Relaxed surfaces of AgCuI2 (I-42d)

Miller indices refer to the conventional cell with roughly a = 6.4 Å, c = 12.5 Å. A slab's termination, or an adsorbate's site, needn't be the most stable one. Unless it was free, the lattice is the bulk crystal's, which may come from another functional.

A (103) slab (6 Ag, 6 Cu and 12 I atoms), relaxed in r2SCAN+rVV10 with the first 8 atoms held:
24
Lattice="6.3164 0 0 -3.1582 11.2613 0 0 0 24.1093" pbc="T T F"
I -1.579 10.59 10.614
Ag 3.158 1.645 10.935
I 1.383 3.796 11.362
Ag 3.158 5.947 11.788
I 1.579 8.263 12.109
Cu 3.158 10.249 12.642
I 4.933 1.139 13.069
Cu 0 3.29 13.495
I 1.483 4.479 6.945
I 1.517 9.009 7.909
I 4.625 2.457 8.701
Ag 2.193 6.382 8.751
Cu 0.155 4.332 9.059
Ag 2.268 11.224 9.354
I -1.392 6.404 9.663
Cu -0.143 8.612 9.737
Ag 1.976 1.278 13.506
I 4.784 5.374 14.027
Ag -0.017 7.701 14.476
Cu 2.619 8.512 14.457
I -1.635 9.991 14.886
Cu 2.569 5.341 15.276
I 1.481 3.102 15.644
I 1.859 7.362 16.598
